Relaxed point defects in MgGeO3 (Cmcm)

Each is one defect in a periodic cell, named by the atoms that it adds and removes. Nearby atoms may have rearranged, and its site needn't be the most stable one. Unless it was free, the lattice is the bulk crystal's, which may come from another functional.

V in place of one Ge atom (Ge23Mg24O72V, charge +1), loosely relaxed in r2SCAN:
120
Lattice="8.4284 0 -6.9308 8.4284 0 6.9308 0 -9.3411 -6.9308" pbc="T T T"
O 7.019 -8.115 -10.827
O 9.836 -8.117 -10.826
Ge 5.617 -9.339 -10.393
Ge 8.426 -9.336 -10.374
Ge 11.24 -9.338 -10.392
O 8.428 -5.906 -9.976
O 5.615 -8.553 -8.661
O 11.238 -8.553 -8.66
O 8.427 -8.547 -8.661
Mg 4.209 -7.09 -8.656
Mg 12.644 -7.09 -8.659
Mg 8.427 -2.431 -8.715
Mg 7.018 -7.084 -8.64
Mg 9.835 -7.083 -8.637
O 5.622 -5.897 -7.348
O 8.429 -5.889 -7.345
O 11.235 -5.897 -7.348
Ge 4.213 -4.673 -6.931
Ge 7.025 -4.655 -6.928
Ge 9.832 -4.654 -6.928
O 1.368 -8.145 -6.468
O 4.211 -8.112 -6.502
O 7.024 -8.111 -6.509
O 9.831 -8.111 -6.509
O 12.645 -8.111 -6.502
O 15.485 -8.143 -6.471
O 5.62 -3.428 -6.514
O 8.428 -3.418 -6.5
O 11.236 -3.427 -6.514
Mg 2.825 -6.898 -5.17
Mg 5.626 -6.907 -5.204
Mg 8.428 -6.902 -5.22
Mg 11.232 -6.907 -5.209
Mg 14.032 -6.899 -5.173
O 1.405 -5.461 -5.198
O 15.452 -5.461 -5.197
O 4.222 -5.448 -5.197
O 7.025 -5.445 -5.197
O 9.832 -5.445 -5.198
O 12.635 -5.448 -5.198
O 5.638 -0.794 -5.219
O 8.427 -0.785 -5.184
O 11.216 -0.793 -5.22
Mg 7.026 -2.271 -5.13
Mg 9.829 -2.271 -5.119
O 4.218 -8.113 -3.881
O 7.02 -8.114 -3.887
O 9.833 -8.112 -3.886
O 12.637 -8.115 -3.881
O 2.81 -3.44 -3.885
O 5.62 -3.439 -3.882
O 8.429 -3.434 -3.877
O 11.236 -3.438 -3.882
O 14.046 -3.44 -3.885
Ge 1.404 -4.672 -3.465
Ge 4.214 -4.673 -3.465
Ge 7.023 -4.672 -3.466
Ge 9.834 -4.672 -3.466
Ge 12.642 -4.672 -3.465
Ge 15.452 -4.672 -3.465
O 8.429 -5.908 -3.055
O 4.217 -1.229 -3.053
O 12.636 -1.23 -3.054
O 2.81 -5.904 -3.046
O 5.621 -5.906 -3.049
O 11.235 -5.906 -3.05
O 14.046 -5.903 -3.046
O 7.02 -1.231 -3.047
O 9.834 -1.23 -3.048
O 8.426 -8.558 -1.751
Mg 7.025 -7.071 -1.797
Mg 9.829 -7.072 -1.817
Mg 2.824 -2.445 -1.767
Mg 14.032 -2.446 -1.758
O 5.638 -8.55 -1.716
O 11.215 -8.55 -1.715
O 1.404 -3.882 -1.734
O 4.221 -3.896 -1.734
O 7.025 -3.898 -1.734
O 9.831 -3.898 -1.734
O 12.635 -3.896 -1.734
O 15.452 -3.883 -1.733
Mg 5.625 -2.437 -1.725
Mg 8.428 -2.441 -1.711
Mg 11.232 -2.437 -1.724
O 1.366 -1.199 -0.465
O 15.485 -1.201 -0.462
O 5.621 -5.918 -0.417
O 8.428 -5.924 -0.432
O 11.236 -5.918 -0.417
O 4.211 -1.234 -0.433
O 7.024 -1.234 -0.425
O 9.831 -1.232 -0.426
O 12.644 -1.234 -0.432
V 8.43 -9.339 -0.001
Ge 4.214 -4.672 -0.001
Ge 7.024 -4.689 -0.003
Ge 9.833 -4.691 -0.004
Ge 2.835 -0.003 -0.002
Ge 5.624 -0.002 -0.002
Ge 8.427 -0.002 -0.001
Ge 11.233 -0.001 -0.001
Ge 14.021 -0.002 -0.002
O 8.429 -3.455 0.413
O 5.621 -3.447 0.416
O 11.235 -3.447 0.417
Mg 4.209 -2.254 1.726
Mg 7.019 -2.26 1.712
Mg 9.835 -2.261 1.708
Mg 12.645 -2.254 1.727
O 5.616 -0.791 1.727
O 8.428 -0.797 1.727
O 11.239 -0.791 1.727
Mg 8.428 -6.91 1.794
O 8.428 -3.439 3.043
Ge 8.427 -0.007 3.44
Ge 5.615 -0.005 3.459
Ge 11.238 -0.005 3.458
O 7.018 -1.228 3.892
O 9.835 -1.228 3.892

V in place of one Ge atom (Ge23Mg24O72V, charge -1, atomic moments summing to 1.8 μB), loosely relaxed in r2SCAN:
120
Lattice="8.4284 0 -6.9308 8.4284 0 6.9308 0 -9.3411 -6.9308" pbc="T T T"
O 7.025 -8.119 -10.81
O 9.828 -8.119 -10.81
O 8.428 -5.899 -9.961
O 5.622 -8.557 -8.667
O 8.427 -8.563 -8.664
O 11.232 -8.557 -8.668
Mg 4.219 -7.099 -8.664
Mg 7.025 -7.104 -8.683
Mg 9.829 -7.104 -8.682
Mg 12.635 -7.098 -8.669
Mg 8.428 -2.376 -8.58
O 5.62 -5.903 -7.357
O 8.428 -5.901 -7.351
O 11.236 -5.903 -7.357
Ge 4.214 -4.672 -6.932
Ge 7.022 -4.675 -6.937
Ge 9.835 -4.674 -6.936
O 1.506 -8.061 -6.494
O 4.243 -8.111 -6.516
O 7.03 -8.109 -6.52
O 9.825 -8.109 -6.52
O 12.612 -8.112 -6.515
O 15.347 -8.059 -6.496
O 5.61 -3.456 -6.501
O 11.247 -3.456 -6.5
O 8.428 -3.438 -6.51
Mg 2.804 -6.932 -5.226
Mg 5.616 -6.923 -5.198
Mg 8.428 -6.918 -5.196
Mg 11.241 -6.923 -5.202
Mg 14.053 -6.931 -5.222
O 1.399 -5.465 -5.2
O 4.209 -5.463 -5.199
O 7.022 -5.458 -5.202
O 9.835 -5.458 -5.202
O 12.648 -5.463 -5.199
O 15.458 -5.464 -5.199
Mg 7.019 -2.237 -5.227
Mg 9.836 -2.236 -5.22
O 5.604 -0.794 -5.187
O 11.251 -0.794 -5.187
O 8.427 -0.82 -5.138
O 4.206 -8.11 -3.893
O 7.008 -8.102 -3.915
O 9.847 -8.101 -3.913
O 12.649 -8.111 -3.894
O 2.805 -3.445 -3.894
O 5.614 -3.445 -3.886
O 8.428 -3.446 -3.884
O 11.242 -3.445 -3.886
O 14.051 -3.445 -3.894
Ge 5.618 -9.338 -3.467
Ge 8.427 -9.326 -3.472
Ge 11.237 -9.338 -3.468
Ge 1.398 -4.672 -3.466
Ge 4.209 -4.672 -3.466
Ge 7.023 -4.673 -3.465
Ge 9.833 -4.672 -3.466
Ge 12.647 -4.672 -3.466
Ge 15.458 -4.672 -3.466
Ge 5.618 -0.005 -3.465
Ge 8.427 -0.018 -3.46
Ge 11.237 -0.004 -3.466
O 2.804 -5.898 -3.038
O 5.613 -5.899 -3.046
O 8.429 -5.898 -3.047
O 11.242 -5.899 -3.046
O 14.051 -5.898 -3.038
O 4.205 -1.233 -3.04
O 7.007 -1.242 -3.018
O 9.847 -1.242 -3.02
O 12.649 -1.232 -3.04
O 8.426 -8.524 -1.794
O 5.603 -8.549 -1.746
O 11.25 -8.549 -1.747
Mg 7.018 -7.109 -1.691
Mg 9.835 -7.108 -1.713
O 1.398 -3.879 -1.733
O 4.208 -3.88 -1.733
O 7.021 -3.886 -1.73
O 9.835 -3.886 -1.73
O 12.647 -3.88 -1.733
O 15.458 -3.879 -1.732
Mg 2.803 -2.412 -1.712
Mg 5.615 -2.42 -1.732
Mg 8.428 -2.426 -1.735
Mg 11.241 -2.42 -1.732
Mg 14.053 -2.411 -1.71
O 5.61 -5.888 -0.431
O 8.428 -5.905 -0.422
O 11.246 -5.889 -0.431
O 1.507 -1.284 -0.439
O 15.349 -1.283 -0.438
O 4.243 -1.232 -0.418
O 7.03 -1.235 -0.413
O 9.824 -1.235 -0.414
O 12.612 -1.233 -0.418
Ge 4.214 -4.672 -0.001
Ge 7.022 -4.668 0.005
Ge 9.835 -4.67 0.004
V 0 -0.002 -0.001
Ge 2.81 -0.002 -0.001
Ge 5.626 -0.001 -0.001
Ge 8.427 -0.002 -0.001
Ge 11.229 -0.001 -0.001
Ge 14.044 -0.002 -0.001
O 5.62 -3.44 0.425
O 8.428 -3.443 0.419
O 11.236 -3.441 0.425
Mg 8.428 -6.967 1.654
Mg 4.219 -2.245 1.732
Mg 12.635 -2.245 1.734
O 5.622 -0.787 1.735
O 8.428 -0.781 1.731
O 11.232 -0.787 1.734
Mg 7.025 -2.239 1.753
Mg 9.829 -2.24 1.751
O 8.428 -3.445 3.028
O 7.025 -1.225 3.876
O 9.829 -1.225 3.876

V in place of one Ge atom (Ge23Mg24O72V, charge -3, atomic moments summing to 1.9 μB), relaxed in r2SCAN:
120
Lattice="8.4284 0 -6.9308 8.4284 0 6.9308 0 -9.3411 -6.9308" pbc="T T T"
O 7.03 -8.132 -10.808
O 9.825 -8.131 -10.808
O 8.428 -5.899 -9.951
O 5.622 -8.552 -8.669
O 8.427 -8.572 -8.669
O 11.233 -8.552 -8.669
Mg 4.221 -7.096 -8.662
Mg 7.029 -7.11 -8.701
Mg 9.826 -7.11 -8.701
Mg 12.634 -7.096 -8.668
Mg 8.429 -2.345 -8.531
O 5.619 -5.908 -7.365
O 8.428 -5.909 -7.358
O 11.236 -5.909 -7.365
Ge 4.214 -4.672 -6.932
Ge 7.021 -4.68 -6.943
Ge 9.835 -4.68 -6.943
O 4.261 -8.109 -6.516
O 7.035 -8.106 -6.533
O 9.821 -8.105 -6.531
O 12.595 -8.11 -6.515
O 1.558 -8.025 -6.499
O 15.297 -8.024 -6.499
O 5.603 -3.468 -6.49
O 11.254 -3.469 -6.489
O 8.429 -3.439 -6.515
Mg 7.017 -2.232 -5.262
Mg 9.838 -2.231 -5.261
Mg 2.8 -6.948 -5.234
Mg 5.616 -6.933 -5.201
Mg 8.427 -6.922 -5.196
Mg 11.24 -6.933 -5.203
Mg 14.056 -6.949 -5.23
O 1.396 -5.475 -5.198
O 4.205 -5.477 -5.199
O 7.021 -5.465 -5.205
O 9.836 -5.466 -5.206
O 12.652 -5.477 -5.199
O 15.46 -5.475 -5.198
O 5.598 -0.798 -5.179
O 11.257 -0.798 -5.179
O 8.427 -0.878 -5.093
O 6.988 -8.091 -3.953
O 9.868 -8.091 -3.951
O 4.199 -8.108 -3.896
O 12.657 -8.108 -3.897
O 2.803 -3.442 -3.897
O 5.612 -3.443 -3.892
O 8.428 -3.449 -3.885
O 11.245 -3.443 -3.892
O 14.054 -3.443 -3.897
Ge 5.62 -9.332 -3.471
Ge 8.426 -9.298 -3.466
Ge 11.237 -9.333 -3.471
Ge 1.395 -4.672 -3.466
Ge 4.209 -4.671 -3.466
Ge 7.023 -4.673 -3.465
Ge 9.833 -4.672 -3.466
Ge 12.646 -4.672 -3.466
Ge 15.461 -4.672 -3.466
Ge 5.618 -0.011 -3.462
Ge 8.429 -0.045 -3.466
Ge 11.235 -0.011 -3.462
O 2.803 -5.901 -3.035
O 5.61 -5.901 -3.04
O 8.429 -5.895 -3.047
O 11.244 -5.901 -3.04
O 14.052 -5.901 -3.035
O 6.987 -1.252 -2.981
O 9.867 -1.254 -2.982
O 4.198 -1.236 -3.037
O 12.656 -1.235 -3.036
O 5.598 -8.546 -1.754
O 8.427 -8.466 -1.84
O 11.256 -8.546 -1.754
Mg 7.017 -7.113 -1.658
Mg 9.838 -7.112 -1.674
O 1.396 -3.868 -1.734
O 4.204 -3.866 -1.733
O 7.02 -3.878 -1.726
O 9.835 -3.878 -1.726
O 12.651 -3.866 -1.733
O 15.46 -3.868 -1.734
Mg 2.8 -2.395 -1.702
Mg 5.616 -2.411 -1.73
Mg 8.428 -2.422 -1.736
Mg 11.24 -2.411 -1.73
Mg 14.057 -2.396 -1.702
O 5.602 -5.874 -0.442
O 8.427 -5.905 -0.417
O 11.252 -5.876 -0.441
O 1.557 -1.32 -0.434
O 15.297 -1.319 -0.434
O 4.26 -1.235 -0.418
O 7.034 -1.238 -0.401
O 9.82 -1.239 -0.402
O 12.593 -1.235 -0.417
Ge 4.213 -4.672 -0.001
Ge 7.022 -4.662 0.012
Ge 9.834 -4.664 0.011
V -0.001 -0.001 -0.001
Ge 2.803 -0.002 -0.002
Ge 5.626 -0.002 -0.001
Ge 8.428 -0.002 -0.001
Ge 11.228 -0.002 -0.001
Ge 14.052 -0.002 -0.001
O 5.619 -3.436 0.433
O 8.428 -3.433 0.426
O 11.237 -3.436 0.433
Mg 8.428 -6.999 1.602
Mg 4.221 -2.248 1.73
Mg 12.633 -2.247 1.731
O 5.622 -0.792 1.736
O 8.428 -0.772 1.736
O 11.232 -0.792 1.736
Mg 7.029 -2.233 1.771
Mg 9.825 -2.234 1.77
O 8.429 -3.445 3.019
O 7.029 -1.213 3.875
O 9.825 -1.212 3.875

V in place of one Ge atom (Ge23Mg24O72V, charge -2, atomic moments summing to 2.7 μB), loosely relaxed in r2SCAN:
120
Lattice="8.4284 0 -6.9308 8.4284 0 6.9308 0 -9.3411 -6.9308" pbc="T T T"
O 7.03 -8.134 -10.806
O 9.825 -8.133 -10.805
O 8.428 -5.897 -9.955
O 5.623 -8.556 -8.669
O 8.427 -8.577 -8.669
O 11.232 -8.556 -8.669
Mg 4.222 -7.102 -8.663
Mg 7.029 -7.116 -8.703
Mg 9.825 -7.116 -8.702
Mg 12.633 -7.101 -8.668
Mg 8.428 -2.342 -8.539
O 5.62 -5.904 -7.364
O 8.428 -5.905 -7.356
O 11.235 -5.905 -7.364
Ge 4.215 -4.672 -6.931
Ge 7.02 -4.68 -6.944
Ge 9.835 -4.68 -6.944
O 4.264 -8.11 -6.519
O 7.036 -8.106 -6.536
O 9.819 -8.106 -6.535
O 12.591 -8.11 -6.518
O 1.563 -8.025 -6.501
O 15.293 -8.024 -6.502
O 5.603 -3.471 -6.493
O 11.253 -3.472 -6.493
O 8.428 -3.444 -6.519
Mg 7.016 -2.226 -5.267
Mg 9.839 -2.225 -5.266
Mg 2.801 -6.948 -5.236
Mg 5.616 -6.933 -5.199
Mg 8.428 -6.921 -5.197
Mg 11.24 -6.933 -5.202
Mg 14.056 -6.949 -5.234
O 1.396 -5.47 -5.198
O 4.205 -5.472 -5.199
O 7.021 -5.46 -5.207
O 9.836 -5.46 -5.207
O 12.652 -5.473 -5.199
O 15.46 -5.47 -5.198
O 5.598 -0.794 -5.179
O 11.258 -0.794 -5.179
O 8.427 -0.877 -5.091
O 6.984 -8.091 -3.953
O 9.871 -8.091 -3.951
O 4.198 -8.109 -3.894
O 12.657 -8.108 -3.894
O 8.428 -3.452 -3.882
O 2.802 -3.447 -3.894
O 5.612 -3.448 -3.889
O 11.244 -3.447 -3.889
O 14.054 -3.447 -3.893
Ge 5.619 -9.332 -3.471
Ge 8.426 -9.295 -3.467
Ge 11.238 -9.333 -3.471
Ge 1.395 -4.672 -3.466
Ge 4.209 -4.671 -3.466
Ge 7.023 -4.673 -3.465
Ge 9.833 -4.672 -3.466
Ge 12.647 -4.672 -3.466
Ge 15.461 -4.672 -3.466
Ge 5.617 -0.01 -3.462
Ge 8.428 -0.049 -3.465
Ge 11.236 -0.011 -3.463
O 8.429 -5.892 -3.05
O 2.802 -5.896 -3.039
O 5.611 -5.896 -3.043
O 11.244 -5.896 -3.043
O 14.054 -5.896 -3.039
O 6.984 -1.252 -2.981
O 9.871 -1.254 -2.982
O 4.198 -1.236 -3.039
O 12.657 -1.234 -3.039
O 5.597 -8.549 -1.754
O 8.427 -8.467 -1.842
O 11.257 -8.549 -1.754
Mg 7.016 -7.12 -1.656
Mg 9.838 -7.118 -1.669
O 1.395 -3.873 -1.734
O 4.204 -3.871 -1.734
O 7.02 -3.883 -1.725
O 9.835 -3.884 -1.725
O 12.651 -3.871 -1.734
O 15.46 -3.873 -1.734
Mg 2.8 -2.395 -1.698
Mg 5.616 -2.411 -1.732
Mg 8.428 -2.423 -1.735
Mg 11.24 -2.411 -1.732
Mg 14.056 -2.396 -1.7
O 5.603 -5.871 -0.439
O 8.427 -5.9 -0.413
O 11.253 -5.871 -0.438
O 1.562 -1.319 -0.431
O 15.292 -1.319 -0.432
O 4.264 -1.234 -0.414
O 7.036 -1.238 -0.398
O 9.819 -1.238 -0.398
O 12.591 -1.234 -0.414
Ge 4.213 -4.672 -0.001
Ge 7.022 -4.663 0.012
Ge 9.834 -4.664 0.012
V -0.001 -0.001 -0.001
Ge 2.805 -0.001 -0.001
Ge 5.628 -0.001 -0.001
Ge 8.428 -0.002 -0.001
Ge 11.226 -0.002 -0.001
Ge 14.049 -0.002 -0.001
O 5.62 -3.44 0.432
O 8.428 -3.438 0.424
O 11.236 -3.44 0.431
Mg 8.429 -7.002 1.61
Mg 4.222 -2.242 1.731
Mg 12.633 -2.242 1.732
O 5.623 -0.788 1.736
O 8.428 -0.767 1.736
O 11.232 -0.788 1.736
Mg 7.03 -2.227 1.772
Mg 9.825 -2.228 1.771
O 8.428 -3.447 3.023
O 7.03 -1.211 3.872
O 9.825 -1.209 3.873

V in place of one Ge atom (Ge23Mg24O72V, atomic moments summing to 0.9 μB), loosely relaxed in r2SCAN:
120
Lattice="8.4284 0 -6.9308 8.4284 0 6.9308 0 -9.3411 -6.9308" pbc="T T T"
O 7.021 -8.115 -10.814
O 9.825 -8.117 -10.812
Ge 8.421 -9.339 -10.377
O 8.425 -5.901 -9.969
O 5.616 -8.555 -8.666
O 8.423 -8.551 -8.657
O 11.228 -8.556 -8.665
Mg 4.21 -7.095 -8.659
Mg 7.015 -7.09 -8.663
Mg 9.828 -7.089 -8.654
Mg 12.634 -7.096 -8.664
Mg 8.424 -2.406 -8.641
O 11.232 -5.899 -7.35
O 5.619 -5.899 -7.349
O 8.426 -5.894 -7.346
Ge 7.022 -4.663 -6.931
Ge 9.83 -4.66 -6.93
Ge 12.639 -4.67 -6.932
V 8.428 -0.002 -6.93
O 1.44 -8.108 -6.472
O 4.222 -8.112 -6.511
O 7.022 -8.11 -6.51
O 9.825 -8.111 -6.509
O 12.626 -8.11 -6.512
O 15.405 -8.104 -6.478
O 5.613 -3.44 -6.507
O 8.425 -3.425 -6.503
O 11.239 -3.44 -6.505
Mg 2.808 -6.919 -5.207
Mg 5.616 -6.915 -5.203
Mg 8.426 -6.91 -5.213
Mg 11.237 -6.913 -5.208
Mg 14.044 -6.917 -5.228
O 1.399 -5.462 -5.199
O 4.211 -5.456 -5.199
O 7.021 -5.452 -5.198
O 9.831 -5.451 -5.198
O 12.641 -5.456 -5.199
O 15.452 -5.461 -5.199
Mg 7.015 -2.254 -5.169
O 5.615 -0.796 -5.198
O 8.422 -0.782 -5.185
O 11.231 -0.797 -5.197
Mg 9.83 -2.253 -5.144
O 4.207 -8.112 -3.89
O 7.018 -8.11 -3.891
O 9.826 -8.107 -3.889
O 12.638 -8.113 -3.891
O 2.804 -3.441 -3.889
O 5.615 -3.441 -3.884
O 8.426 -3.439 -3.882
O 11.236 -3.441 -3.882
O 14.046 -3.442 -3.89
Ge 1.398 -4.672 -3.465
Ge 4.207 -4.671 -3.466
Ge 7.019 -4.673 -3.464
Ge 9.833 -4.672 -3.465
Ge 12.645 -4.672 -3.466
Ge 15.451 -4.672 -3.465
Ge 5.612 0.001 -3.468
Ge 11.234 -0.001 -3.466
O 2.804 -5.9 -3.041
O 5.614 -5.902 -3.047
O 8.427 -5.903 -3.048
O 11.236 -5.902 -3.048
O 14.045 -5.899 -3.039
O 4.207 -1.23 -3.043
O 7.018 -1.235 -3.041
O 9.827 -1.236 -3.044
O 12.638 -1.23 -3.042
Mg 9.829 -7.091 -1.782
O 8.422 -8.561 -1.747
O 5.614 -8.548 -1.735
O 11.231 -8.546 -1.735
Mg 7.015 -7.091 -1.746
O 1.398 -3.881 -1.732
O 4.21 -3.887 -1.732
O 7.021 -3.891 -1.732
O 9.83 -3.891 -1.732
O 12.64 -3.887 -1.733
O 15.452 -3.882 -1.732
Mg 2.806 -2.423 -1.735
Mg 5.615 -2.427 -1.726
Mg 8.425 -2.432 -1.714
Mg 11.237 -2.429 -1.722
Mg 14.044 -2.426 -1.723
O 1.439 -1.234 -0.461
O 15.407 -1.238 -0.456
O 5.613 -5.905 -0.422
O 8.424 -5.916 -0.428
O 11.238 -5.904 -0.425
O 4.223 -1.232 -0.421
O 7.022 -1.233 -0.422
O 9.824 -1.231 -0.423
O 12.624 -1.233 -0.42
Ge 7.021 -4.679 0.001
Ge 9.831 -4.683 0
Ge 12.639 -4.672 0
Ge 2.812 -0.002 -0.001
Ge 5.618 -0.001 -0.001
Ge 8.422 -0.001 0
Ge 11.23 -0.001 -0.001
Ge 14.035 -0.003 -0.002
O 5.619 -3.443 0.419
O 8.426 -3.448 0.414
O 11.232 -3.443 0.42
Mg 8.426 -6.937 1.723
Mg 7.016 -2.251 1.733
Mg 9.828 -2.253 1.726
Mg 4.211 -2.247 1.726
Mg 12.634 -2.247 1.727
O 5.617 -0.787 1.733
O 8.424 -0.791 1.726
O 11.229 -0.786 1.732
O 8.425 -3.443 3.036
Ge 8.422 -0.004 3.447
Ge 5.611 -0.001 3.465
Ge 11.234 0 3.464
O 7.02 -1.227 3.881
O 9.826 -1.227 3.88

Nb in place of one Ge atom (Ge23Mg24NbO72, charge +1), relaxed in r2SCAN:
120
Lattice="8.4284 0 -6.9308 8.4284 0 6.9308 0 -9.3411 -6.9308" pbc="T T T"
Mg 8.428 -6.882 -11.929
O 7.04 -8.133 -10.798
O 9.815 -8.133 -10.798
O 8.428 -5.902 -9.975
O 5.623 -8.554 -8.66
O 11.231 -8.554 -8.66
Mg 4.222 -7.089 -8.654
Mg 12.633 -7.089 -8.657
O 8.427 -8.549 -8.644
Mg 7.017 -7.082 -8.629
Mg 9.837 -7.082 -8.628
O 5.628 -5.894 -7.349
O 8.428 -5.884 -7.345
O 11.228 -5.894 -7.348
Ge 4.214 -4.672 -6.931
Ge 7.024 -4.642 -6.929
Ge 9.831 -4.641 -6.929
O 4.25 -8.11 -6.507
O 7.036 -8.105 -6.515
O 9.819 -8.104 -6.514
O 12.605 -8.11 -6.507
O 5.608 -3.433 -6.508
O 8.427 -3.419 -6.498
O 11.248 -3.433 -6.508
O 1.474 -8.096 -6.436
O 15.382 -8.095 -6.436
Mg 8.428 -6.884 -5.26
Mg 2.822 -6.911 -5.199
Mg 5.626 -6.908 -5.215
Mg 11.23 -6.907 -5.218
Mg 14.034 -6.911 -5.197
O 1.406 -5.462 -5.191
O 4.217 -5.454 -5.196
O 12.639 -5.454 -5.196
O 15.449 -5.462 -5.191
O 7.022 -5.439 -5.2
O 9.834 -5.439 -5.2
O 5.627 -0.799 -5.212
O 11.229 -0.799 -5.212
Mg 7.005 -2.295 -5.085
Mg 9.851 -2.295 -5.08
O 8.428 -0.846 -5.119
O 4.206 -8.115 -3.885
O 7.003 -8.099 -3.911
O 9.851 -8.099 -3.91
O 12.649 -8.115 -3.885
O 2.812 -3.437 -3.885
O 5.621 -3.438 -3.881
O 8.428 -3.437 -3.871
O 11.234 -3.438 -3.88
O 14.044 -3.437 -3.885
Ge 8.427 -9.32 -3.535
Ge 1.417 -4.672 -3.466
Ge 4.215 -4.672 -3.466
Ge 7.023 -4.671 -3.466
Ge 9.833 -4.672 -3.466
Ge 12.641 -4.672 -3.466
Ge 15.438 -4.672 -3.466
Ge 5.614 -0.001 -3.458
Ge 11.24 -0.001 -3.458
Ge 8.428 -0.024 -3.397
O 5.622 -5.906 -3.051
O 8.428 -5.906 -3.062
O 11.234 -5.905 -3.051
O 2.812 -5.906 -3.046
O 14.043 -5.907 -3.046
O 4.206 -1.229 -3.048
O 7.003 -1.244 -3.023
O 9.852 -1.245 -3.023
O 12.649 -1.228 -3.048
Mg 9.851 -7.048 -1.853
O 8.427 -8.497 -1.814
Mg 7.003 -7.047 -1.846
O 5.627 -8.545 -1.721
O 11.228 -8.545 -1.722
O 1.406 -3.882 -1.74
O 4.217 -3.89 -1.736
O 7.021 -3.905 -1.732
O 9.833 -3.905 -1.732
O 12.638 -3.89 -1.736
O 15.449 -3.882 -1.741
Mg 8.428 -2.46 -1.671
Mg 2.822 -2.433 -1.738
Mg 5.626 -2.436 -1.717
Mg 11.23 -2.436 -1.717
Mg 14.033 -2.433 -1.737
O 1.473 -1.248 -0.497
O 15.382 -1.248 -0.496
O 5.609 -5.91 -0.424
O 8.427 -5.924 -0.435
O 11.248 -5.91 -0.423
O 4.25 -1.235 -0.427
O 7.036 -1.24 -0.419
O 9.819 -1.24 -0.419
O 12.605 -1.234 -0.426
Ge 4.214 -4.672 -0.001
Ge 7.025 -4.701 -0.002
Ge 9.831 -4.702 -0.002
Nb 0 0 -0.001
Ge 2.887 -0.002 -0.001
Ge 5.65 -0.002 -0.001
Ge 8.428 -0.001 -0.001
Ge 11.205 -0.002 -0.001
Ge 13.967 -0.002 -0.001
O 5.628 -3.45 0.417
O 8.428 -3.46 0.414
O 11.227 -3.451 0.417
Mg 4.221 -2.255 1.723
Mg 7.018 -2.262 1.699
Mg 9.837 -2.262 1.697
Mg 12.634 -2.255 1.725
O 5.623 -0.79 1.727
O 8.428 -0.795 1.711
O 11.232 -0.789 1.727
O 8.428 -3.442 3.044
Ge 5.615 -0.001 3.456
Ge 11.241 -0.001 3.455
O 7.04 -1.211 3.866
O 9.815 -1.21 3.865
Mg 8.428 -2.461 5.002

Nb in place of one Ge atom (Ge23Mg24NbO72, charge -1, atomic moments summing to 1.8 μB), loosely relaxed in r2SCAN:
120
Lattice="8.4284 0 -6.9308 8.4284 0 6.9308 0 -9.3411 -6.9308" pbc="T T T"
O 7.043 -8.143 -10.807
O 9.812 -8.143 -10.807
O 8.428 -5.903 -9.971
O 5.636 -8.557 -8.671
O 8.427 -8.566 -8.659
O 11.218 -8.557 -8.671
Mg 4.237 -7.097 -8.661
Mg 7.029 -7.101 -8.675
Mg 9.825 -7.1 -8.676
Mg 12.617 -7.097 -8.664
Mg 8.428 -2.387 -8.68
O 5.628 -5.898 -7.361
O 8.428 -5.892 -7.358
O 11.228 -5.898 -7.36
Ge 4.214 -4.671 -6.931
Ge 7.022 -4.661 -6.941
Ge 9.834 -4.66 -6.94
O 1.619 -8.054 -6.478
O 4.301 -8.11 -6.519
O 7.05 -8.101 -6.53
O 9.806 -8.101 -6.53
O 12.553 -8.109 -6.519
O 15.236 -8.054 -6.48
O 5.6 -3.462 -6.494
O 11.257 -3.463 -6.493
O 8.428 -3.428 -6.521
Mg 2.814 -6.941 -5.213
Mg 5.623 -6.925 -5.213
Mg 8.428 -6.906 -5.226
Mg 11.233 -6.925 -5.216
Mg 14.042 -6.942 -5.208
O 1.403 -5.47 -5.192
O 4.21 -5.469 -5.196
O 12.647 -5.469 -5.196
O 15.453 -5.47 -5.192
O 7.023 -5.45 -5.206
O 9.833 -5.449 -5.206
Mg 6.993 -2.269 -5.175
Mg 9.861 -2.268 -5.169
O 5.589 -0.807 -5.176
O 11.267 -0.807 -5.176
O 8.427 -0.901 -5.074
O 4.188 -8.11 -3.9
O 6.986 -8.085 -3.944
O 9.869 -8.083 -3.943
O 12.666 -8.11 -3.901
O 2.808 -3.442 -3.889
O 5.619 -3.445 -3.884
O 8.428 -3.449 -3.879
O 11.237 -3.445 -3.884
O 14.048 -3.442 -3.889
Ge 5.615 -9.328 -3.472
Ge 8.427 -9.294 -3.507
Ge 11.239 -9.328 -3.472
Ge 1.404 -4.672 -3.466
Ge 4.214 -4.672 -3.466
Ge 7.026 -4.673 -3.466
Ge 9.83 -4.672 -3.466
Ge 12.642 -4.672 -3.466
Ge 15.451 -4.672 -3.466
Ge 5.616 -0.015 -3.461
Ge 11.239 -0.015 -3.462
Ge 8.427 -0.05 -3.425
O 8.428 -5.895 -3.052
O 2.807 -5.901 -3.042
O 5.619 -5.899 -3.048
O 11.237 -5.899 -3.047
O 14.048 -5.902 -3.042
O 6.985 -1.26 -2.989
O 9.869 -1.26 -2.99
O 4.188 -1.234 -3.033
O 12.666 -1.233 -3.033
O 8.427 -8.443 -1.858
O 5.588 -8.537 -1.757
O 11.267 -8.537 -1.758
Mg 9.861 -7.076 -1.764
Mg 6.993 -7.076 -1.749
O 1.403 -3.874 -1.74
O 4.209 -3.875 -1.736
O 7.022 -3.894 -1.726
O 9.833 -3.894 -1.726
O 12.646 -3.875 -1.736
O 15.453 -3.874 -1.74
Mg 2.813 -2.402 -1.727
Mg 5.623 -2.419 -1.719
Mg 8.428 -2.438 -1.705
Mg 11.233 -2.419 -1.719
Mg 14.042 -2.402 -1.725
O 1.618 -1.29 -0.457
O 15.237 -1.289 -0.454
O 5.599 -5.881 -0.438
O 8.427 -5.915 -0.411
O 11.257 -5.881 -0.437
O 4.301 -1.234 -0.415
O 7.05 -1.243 -0.403
O 9.805 -1.243 -0.404
O 12.553 -1.235 -0.415
Ge 4.214 -4.672 -0.001
Ge 7.022 -4.682 0.01
Ge 9.834 -4.683 0.009
Nb 0.001 -0.001 0
Ge 2.89 -0.002 -0.002
Ge 5.665 -0.001 -0.001
Ge 8.427 -0.002 -0.001
Ge 11.191 -0.001 -0.001
Ge 13.963 -0.002 -0.001
O 8.428 -3.451 0.426
O 5.627 -3.445 0.429
O 11.228 -3.446 0.429
Mg 4.237 -2.247 1.729
Mg 7.029 -2.243 1.746
Mg 9.825 -2.243 1.744
Mg 12.617 -2.247 1.731
O 5.636 -0.787 1.737
O 8.428 -0.778 1.726
O 11.218 -0.787 1.737
Mg 8.428 -6.956 1.757
O 8.428 -3.441 3.039
O 7.042 -1.201 3.874
O 9.812 -1.201 3.873
